Relaxed point defects in Dy9Pr6H4F11O15 (Cm)

Each is one defect in a periodic cell, named by the atoms that it adds and removes. Nearby atoms may have rearranged, and its site needn't be the most stable one. Unless it was free, the lattice is the bulk crystal's, which may come from another functional.

Ca in place of one Dy atom (CaDy26F33H12O45Pr18, charge -1), relaxed in r2SCAN:
135
Lattice="-10.0446 5.7992 0.0007 0 11.5985 0 2.2311 0 -16.0088" pbc="T T T"
Ca -1.14 9.67 -15.962
H -5.593 5.793 -15.057
H -2.271 11.636 -15.064
F 1.118 1.974 -14.989
F -2.256 3.867 -15.02
H 1.12 5.763 -15.036
F -2.26 7.708 -15.032
F -5.645 9.667 -14.989
F 1.122 9.661 -15.033
F -5.595 13.537 -15.02
F -1.139 1.918 -13.674
F -4.493 3.888 -13.676
F -7.806 5.808 -13.677
F -1.1 5.795 -13.676
F -4.5 7.716 -13.677
F -4.466 11.595 -13.675
F -7.842 13.502 -13.676
F -7.846 9.694 -13.644
F -1.146 9.686 -13.604
Dy -2.247 11.594 -12.65
Dy 1.1 1.941 -12.622
Dy -2.249 3.869 -12.632
Dy -5.598 5.802 -12.646
Dy 1.101 5.797 -12.636
Dy -2.245 7.744 -12.645
Dy -5.603 9.669 -12.623
Dy 1.086 9.668 -12.646
Dy -5.598 13.534 -12.633
O -0.026 3.86 -12.108
O -3.356 5.802 -12.124
O -6.716 7.738 -12.11
O -0.015 7.731 -12.118
O -3.383 9.66 -12.114
O -6.702 11.604 -12.108
O -0.003 11.611 -12.115
O -3.37 13.54 -12.121
O -6.72 15.459 -12.125
O 1.101 1.939 -10.393
O -2.253 3.869 -10.405
O -5.597 5.8 -10.421
O 1.101 5.799 -10.411
O -2.248 7.738 -10.412
O -5.602 9.667 -10.393
O 1.095 9.668 -10.413
O -2.248 11.598 -10.422
O -5.597 13.537 -10.405
Dy -0.019 3.868 -9.852
Dy -3.364 5.804 -9.865
Dy -6.712 7.733 -9.853
Dy -0.018 7.735 -9.862
Dy -3.365 9.666 -9.858
Dy -6.712 11.601 -9.852
Dy -0.017 11.599 -9.86
Dy -3.365 13.532 -9.862
Dy -6.715 15.466 -9.867
F -1.138 1.931 -8.882
F -4.484 3.873 -8.884
F -7.825 5.798 -8.883
F -1.132 5.803 -8.884
F -4.48 7.729 -8.882
F -7.832 9.672 -8.873
F -1.135 9.671 -8.881
F -4.475 11.603 -8.882
F -7.832 13.534 -8.884
F -0.02 3.867 -7.478
F -3.362 5.802 -7.483
F -6.712 7.735 -7.48
F -0.018 7.735 -7.483
F -3.366 9.665 -7.48
F -6.71 11.603 -7.479
F -0.016 11.601 -7.482
F -3.365 13.535 -7.482
F -6.714 15.465 -7.485
Pr -1.136 1.932 -6.277
Pr -4.483 3.869 -6.286
Pr -7.831 5.802 -6.283
Pr -1.136 5.805 -6.278
Pr -4.48 7.737 -6.272
Pr -7.827 9.668 -6.275
Pr -1.136 9.667 -6.273
Pr -4.481 11.598 -6.272
Pr -7.831 13.535 -6.283
O -2.25 3.868 -5.663
O -5.598 5.8 -5.668
O -8.945 7.734 -5.663
O -2.248 7.734 -5.659
O -5.597 9.666 -5.66
O -8.946 11.6 -5.663
O -2.249 11.599 -5.661
O -5.597 13.533 -5.667
O -8.946 15.466 -5.667
O -1.131 1.935 -3.839
O -4.482 3.869 -3.848
O -7.832 5.801 -3.847
O -1.133 5.796 -3.839
O -4.481 7.73 -3.833
O -7.832 9.668 -3.836
O -1.132 9.668 -3.834
O -4.485 11.602 -3.833
O -7.828 13.532 -3.847
Pr -2.253 3.865 -3.156
Pr -5.601 5.801 -3.155
Pr -8.945 7.734 -3.154
Pr -8.947 11.602 -3.155
Pr -5.596 13.535 -3.153
Pr -8.946 15.465 -3.154
Pr -2.248 7.735 -3.125
Pr -5.595 9.666 -3.121
Pr -2.254 11.599 -3.121
H -0.013 3.862 -2.174
H -3.391 5.779 -2.187
H -6.717 7.709 -2.19
H 0.013 7.741 -2.187
H -3.362 9.656 -2.204
H -6.725 11.624 -2.187
H 0.006 11.592 -2.191
H -3.384 13.555 -2.187
H -6.71 15.46 -2.188
O -2.158 7.573 -0.65
O -5.748 9.675 -0.65
O -2.235 3.881 -0.619
O -5.625 5.793 -0.63
O -8.941 7.722 -0.62
O -8.966 11.593 -0.619
O -2.182 11.732 -0.649
O -5.594 13.525 -0.632
O -8.927 15.485 -0.628
Dy -6.724 3.885 -0.014
Dy -0.026 3.88 0
Dy -3.337 5.799 -0.014
Dy -6.722 7.735 -0.017
Dy -0.033 7.706 -0.015
Dy -6.7 11.587 -0.015
Dy -0.016 11.606 -0.015
Dy -3.364 13.512 -0.015

Ca in place of one Dy atom (CaDy26F33H12O45Pr18, charge +1), loosely relaxed in r2SCAN:
135
Lattice="-10.0446 5.7992 0.0007 0 11.5985 0 2.2311 0 -16.0088" pbc="T T T"
Dy -1.35 5.653 -15.98
Dy -4.471 11.598 -15.997
Dy -1.134 13.524 -15.999
Dy -7.59 13.651 -15.981
Ca -1.25 9.859 -15.877
F -2.122 7.699 -15.139
F 1.07 9.542 -15.147
F 1.201 1.962 -14.955
F -2.301 3.854 -14.983
H -5.61 5.831 -15.035
F -5.668 9.596 -14.956
H -2.293 11.681 -15.022
F -5.558 13.575 -14.982
F -0.93 5.765 -13.753
F -8.004 9.979 -13.829
F -7.9 13.348 -13.751
F -1.119 1.94 -13.662
F -7.837 5.722 -13.686
F -4.407 7.705 -13.686
F -4.488 11.594 -13.66
F -4.498 3.905 -13.648
F -1.146 9.703 -13.588
Dy -5.589 5.795 -12.656
Dy 1.073 1.937 -12.595
Dy -2.237 3.852 -12.567
Dy -2.235 7.761 -12.607
Dy -5.579 9.695 -12.594
Dy 1.074 9.671 -12.61
Dy -2.247 11.606 -12.597
Dy -5.581 13.519 -12.567
Dy 1.099 5.809 -12.492
O -6.737 7.782 -12.174
O -3.306 5.8 -12.128
O -0.017 7.738 -12.076
O -3.377 9.67 -12.096
O -0.007 11.618 -12.096
O -3.365 13.54 -12.092
O -6.734 15.418 -12.128
O -0.016 3.855 -12.047
O -6.697 11.598 -12.046
O -5.598 5.811 -10.451
O 1.112 1.929 -10.373
O -2.253 3.864 -10.365
O -2.25 7.748 -10.398
O -5.591 9.657 -10.373
O 1.095 9.679 -10.401
O -2.246 11.602 -10.386
O -5.583 13.538 -10.364
O 1.1 5.805 -10.336
Dy -6.709 7.736 -9.858
Dy -0.015 3.853 -9.796
Dy -3.361 5.808 -9.846
Dy -0.022 7.753 -9.812
Dy -3.365 9.668 -9.826
Dy -6.694 11.597 -9.794
Dy -0.01 11.604 -9.829
Dy -3.361 13.534 -9.812
Dy -6.713 15.469 -9.848
F -4.49 3.896 -8.868
F -7.808 5.793 -8.871
F -1.142 5.81 -8.856
F -4.479 7.716 -8.869
F -7.825 9.668 -8.851
F -1.128 9.669 -8.855
F -7.828 13.55 -8.86
F -1.127 1.935 -8.849
F -4.477 11.597 -8.842
F -3.355 5.804 -7.462
F -6.708 7.742 -7.48
F -0.016 7.734 -7.453
F -3.36 9.661 -7.461
F -0.013 11.605 -7.467
F -3.364 13.543 -7.459
F -6.706 15.463 -7.466
F -0.018 3.875 -7.448
F -6.711 11.607 -7.446
Pr -1.137 1.935 -6.258
Pr -4.48 3.87 -6.273
Pr -7.826 5.807 -6.297
Pr -1.128 5.796 -6.274
Pr -4.49 7.742 -6.286
Pr -7.82 9.673 -6.263
Pr -1.131 9.684 -6.277
Pr -7.822 13.537 -6.267
Pr -4.476 11.599 -6.241
O -5.596 5.806 -5.658
O -8.943 7.739 -5.652
O -8.942 15.473 -5.656
O -2.243 3.873 -5.626
O -2.244 7.734 -5.633
O -5.593 9.669 -5.634
O -8.948 11.602 -5.627
O -2.246 11.603 -5.634
O -5.589 13.532 -5.632
O -7.832 5.808 -3.855
O -1.135 1.929 -3.81
O -4.479 3.878 -3.827
O -1.133 5.8 -3.787
O -4.479 7.739 -3.839
O -7.817 9.676 -3.812
O -1.134 9.678 -3.835
O -4.474 11.586 -3.775
O -7.827 13.536 -3.825
Pr -2.255 3.857 -3.155
Pr -5.614 5.808 -3.19
Pr -8.936 7.734 -3.183
Pr -2.25 7.745 -3.245
Pr -8.935 11.605 -3.157
Pr -8.935 15.48 -3.189
Pr -5.596 9.659 -3.107
Pr -2.247 11.604 -3.103
Pr -5.591 13.538 -3.138
H -0.012 3.866 -2.179
H -6.702 7.716 -2.174
H -6.745 11.63 -2.155
H 0 11.585 -2.175
H -3.372 13.58 -2.154
H -6.706 15.462 -2.176
H -3.425 5.812 -2.144
H 0.01 7.796 -2.144
H -3.284 9.533 -2.047
H -1.396 6.264 -1.034
O -5.686 5.777 -0.61
O -8.929 7.711 -0.64
O -5.756 9.704 -0.601
O -2.193 11.763 -0.606
O -5.593 13.529 -0.605
O -8.874 15.535 -0.612
O -2.219 3.914 -0.522
O -1.806 6.972 -0.498
O -8.996 11.6 -0.521
Dy -0.017 0.024 -0.003
Dy -6.722 3.889 0.001
Dy -6.73 7.747 -0.004
Dy -9.999 9.565 -0.033

Ca in place of one Dy atom (CaDy26F33H12O45Pr18, atomic moments summing to 0.6 μB), loosely relaxed in r2SCAN:
135
Lattice="-10.0446 5.7992 0.0007 0 11.5985 0 2.2311 0 -16.0088" pbc="T T T"
Dy -4.476 11.586 -15.992
Dy -7.587 13.657 -15.985
Ca -1.248 9.873 -15.88
F -2.121 7.699 -15.117
F 1.076 9.55 -15.138
F -2.312 3.841 -14.954
H -5.648 5.844 -15.006
H -2.291 11.671 -14.993
F -5.567 13.583 -14.97
F 1.235 1.949 -14.938
F -5.655 9.603 -14.941
F -0.94 5.744 -13.758
F -7.981 9.967 -13.807
F -7.904 13.346 -13.751
F -1.112 1.946 -13.666
F -7.845 5.713 -13.669
F -4.413 7.707 -13.67
F -4.496 3.908 -13.643
F -1.14 9.7 -13.58
F -4.495 11.599 -13.646
Dy -5.589 5.79 -12.669
Dy 1.071 1.934 -12.605
Dy -2.233 3.855 -12.572
Dy -2.233 7.757 -12.629
Dy -5.583 9.694 -12.593
Dy 1.072 9.669 -12.614
Dy -2.246 11.608 -12.608
Dy -5.579 13.522 -12.576
Dy 1.093 5.804 -12.504
O -6.739 7.78 -12.171
O -3.306 5.8 -12.128
O -0.018 7.733 -12.08
O -3.377 9.672 -12.099
O -0.011 11.617 -12.095
O -3.361 13.541 -12.093
O -6.737 15.413 -12.128
O -0.013 3.851 -12.045
O -6.699 11.602 -12.045
O -5.601 5.81 -10.456
O 1.112 1.925 -10.374
O -2.249 3.864 -10.365
O -2.249 7.748 -10.405
O -5.592 9.657 -10.373
O 1.091 9.677 -10.403
O -2.247 11.602 -10.386
O -5.582 13.537 -10.366
O 1.097 5.804 -10.343
Dy -3.361 5.811 -9.853
Dy -6.71 7.733 -9.861
Dy -6.715 15.468 -9.853
Dy -0.014 3.851 -9.797
Dy -0.026 7.75 -9.815
Dy -3.364 9.666 -9.83
Dy -6.695 11.599 -9.797
Dy -0.012 11.604 -9.829
Dy -3.36 13.533 -9.816
F -1.125 1.935 -8.852
F -4.491 3.897 -8.894
F -7.809 5.792 -8.875
F -1.14 5.811 -8.859
F -4.479 7.716 -8.877
F -7.827 9.669 -8.858
F -1.129 9.668 -8.858
F -7.829 13.546 -8.868
F -4.479 11.596 -8.847
F -0.013 3.876 -7.451
F -3.351 5.81 -7.471
F -6.71 7.746 -7.485
F -0.017 7.734 -7.456
F -3.359 9.66 -7.465
F -0.014 11.604 -7.469
F -3.36 13.538 -7.468
F -6.714 15.461 -7.476
F -6.717 11.602 -7.45
Pr -4.48 3.87 -6.294
Pr -7.822 5.808 -6.284
Pr -1.131 5.793 -6.26
Pr -4.492 7.739 -6.273
Pr -7.82 9.673 -6.258
Pr -1.132 9.685 -6.268
Pr -7.82 13.537 -6.255
Pr -1.139 1.94 -6.243
Pr -4.478 11.601 -6.231
O -5.601 5.813 -5.672
O -8.943 7.74 -5.653
O -8.943 15.474 -5.657
O -2.236 3.875 -5.639
O -2.243 7.734 -5.633
O -5.595 9.669 -5.637
O -8.948 11.601 -5.625
O -2.247 11.605 -5.636
O -5.595 13.522 -5.65
O -4.479 3.873 -3.954
O -7.826 5.808 -3.851
O -1.143 1.933 -3.805
O -1.14 5.8 -3.779
O -4.48 7.733 -3.842
O -7.815 9.676 -3.819
O -1.133 9.68 -3.835
O -4.474 11.592 -3.774
O -7.825 13.539 -3.82
Pr -5.593 5.769 -3.151
Pr -8.938 7.733 -3.179
Pr -2.252 7.744 -3.235
Pr -8.937 11.604 -3.154
Pr -8.93 15.485 -3.181
Pr -2.296 3.861 -3.115
Pr -5.591 9.658 -3.104
Pr -2.247 11.609 -3.094
Pr -5.572 13.574 -3.111
H -0.002 3.868 -2.179
H -3.419 5.837 -2.16
H -6.705 7.728 -2.184
H -6.751 11.62 -2.164
H -0.004 11.586 -2.171
H -3.37 13.57 -2.166
H -6.709 15.458 -2.188
H 0.011 7.797 -2.146
H -3.281 9.537 -2.045
H -1.388 6.25 -0.995
O -8.929 7.705 -0.652
O -5.753 5.853 -0.563
O -5.74 9.705 -0.61
O -2.199 11.775 -0.604
O -5.633 13.441 -0.575
O -8.868 15.536 -0.622
O -2.121 3.933 -0.457
O -1.81 6.974 -0.49
O -8.999 11.609 -0.521
Dy -0.01 0.031 -0.004
Dy -3.396 1.974 -0.028
Dy -6.671 3.884 -0.042
Dy -3.602 5.608 -0.025
Dy -6.733 7.755 -0.002
Dy -9.986 9.568 -0.03
